Relaxed structures: Zn0.1875Cd0.8125Se/Zn0.125Cd0.4375Mg0.4375Se on InP(001)

Each layer is strained to the substrate's lattice, and an alloy is one quasirandom cell.

Bulk Zn0.125Cd0.4375Mg0.4375Se, strained in its (001) plane (7 Cd, 7 Mg, 16 Se and 2 Zn atoms), relaxed in r2SCAN+rVV10:
32
Lattice="8.3226 0 0 0 8.3226 0 0 0 12.1912" pbc="T T T"
Cd 0 4.191 0.701
Cd 4.146 4.195 0.695
Zn 0.001 8.292 0.72
Mg 4.162 8.283 0.713
Se 6.299 8.312 2.124
Se 2.024 8.248 2.154
Se 2.077 4.218 2.323
Se 6.232 4.16 2.282
Cd 2.079 2.026 3.781
Cd 6.234 2.026 3.803
Mg 2.08 6.285 3.805
Cd 6.234 6.285 3.818
Se 0.053 6.309 5.34
Se 8.318 2.03 5.406
Se 4.16 2.079 5.438
Se 4.1 6.261 5.375
Cd 0.006 4.194 6.91
Mg 4.16 4.197 6.905
Mg 4.159 8.309 6.907
Mg 8.32 8.304 6.914
Se 2.077 0.001 8.382
Se 6.242 8.207 8.395
Se 2.132 4.161 8.474
Se 6.204 4.274 8.478
Mg 2.077 2.042 9.904
Cd 6.259 2.049 9.917
Mg 2.079 6.28 9.902
Zn 6.264 6.273 9.923
Se 4.226 6.299 11.304
Se 4.105 2.019 11.424
Se 8.271 6.353 11.365
Se 0.061 1.967 11.476

A superlattice of the two layers (32 Cd, 9 Mg, 48 Se and 7 Zn atoms), relaxed in r2SCAN:
96
Lattice="8.3226 0 0 0 8.3226 0 0 0 36.9638" pbc="T T T"
Cd 0.005 4.163 0.736
Cd 4.151 4.169 0.772
Zn 0.008 8.308 0.792
Cd 4.153 8.312 0.839
Se 6.258 4.166 2.345
Se 1.945 8.32 2.288
Se 6.374 8.315 2.266
Se 2.059 4.162 2.366
Cd 1.99 2.058 3.929
Cd 6.326 2.057 3.91
Cd 1.99 6.265 3.934
Cd 6.326 6.264 3.924
Se 4.163 2.073 5.399
Se 4.161 6.25 5.405
Se 8.313 2.083 5.657
Se 8.315 6.245 5.663
Cd 4.158 0.002 6.998
Zn 8.315 0.005 7.002
Cd 4.158 4.16 6.995
Zn 8.315 4.162 7.007
Se 1.965 0.003 8.448
Se 6.347 0.003 8.451
Se 1.96 4.164 8.464
Se 6.353 4.164 8.468
Cd 2.009 2.074 10.066
Cd 6.306 2.074 10.066
Cd 2.008 6.255 10.067
Cd 6.306 6.255 10.068
Se 4.158 2.102 11.579
Se 4.158 6.225 11.581
Se 8.319 1.986 11.762
Se 8.318 6.347 11.766
Cd 4.162 0.004 13.163
Zn 8.316 0.008 13.201
Cd 4.163 4.163 13.217
Cd 8.318 4.165 13.237
Se 1.976 0.006 14.639
Se 6.342 0.009 14.651
Se 2.083 4.16 14.827
Se 6.238 4.158 14.838
Cd 2.044 2.017 16.342
Cd 2.044 6.31 16.331
Cd 6.281 6.309 16.341
Cd 6.284 2.018 16.363
Se 4.155 2.006 17.905
Se 4.158 6.325 17.89
Se 0.014 1.952 18.018
Se 0.007 6.361 18.001
Cd 4.144 4.169 19.397
Mg 4.152 0 19.451
Cd 0.017 4.161 19.459
Zn 0.023 8.309 19.496
Se 6.293 0 20.855
Se 2.045 8.272 20.91
Se 6.223 4.156 21.002
Se 2.101 4.198 21.056
Cd 2.093 2.029 22.544
Cd 6.237 2.03 22.538
Mg 2.087 6.275 22.511
Cd 6.232 6.285 22.533
Se 0.062 6.311 24.04
Se 8.318 2.024 24.138
Se 4.096 6.256 24.082
Se 4.175 2.075 24.18
Cd 0.008 4.202 25.615
Mg 4.165 4.2 25.607
Mg 0.002 8.291 25.625
Mg 4.158 8.293 25.611
Se 6.239 8.203 27.086
Se 2.082 8.321 27.083
Se 2.141 4.165 27.165
Se 6.201 4.279 27.169
Mg 2.078 2.052 28.583
Cd 6.247 2.051 28.597
Mg 2.084 6.273 28.589
Zn 6.256 6.274 28.612
Se 4.222 6.3 29.995
Se 8.274 6.349 30.023
Se 0.061 1.974 30.135
Se 4.097 2.033 30.111
Zn 0.004 8.292 31.55
Cd -0.001 4.196 31.552
Cd 4.148 4.202 31.59
Mg 4.163 8.293 31.575
Se 2.015 8.226 32.98
Se 6.313 8.306 32.951
Se 2.055 4.225 33.194
Se 6.254 4.163 33.158
Cd 2.039 1.997 34.595
Cd 6.282 2.001 34.642
Mg 2.035 6.297 34.658
Cd 6.277 6.306 34.673
Se 4.099 6.268 36.144
Se 4.149 2.052 36.172
Se 0.012 1.941 36.285
Se 0.053 6.37 36.259
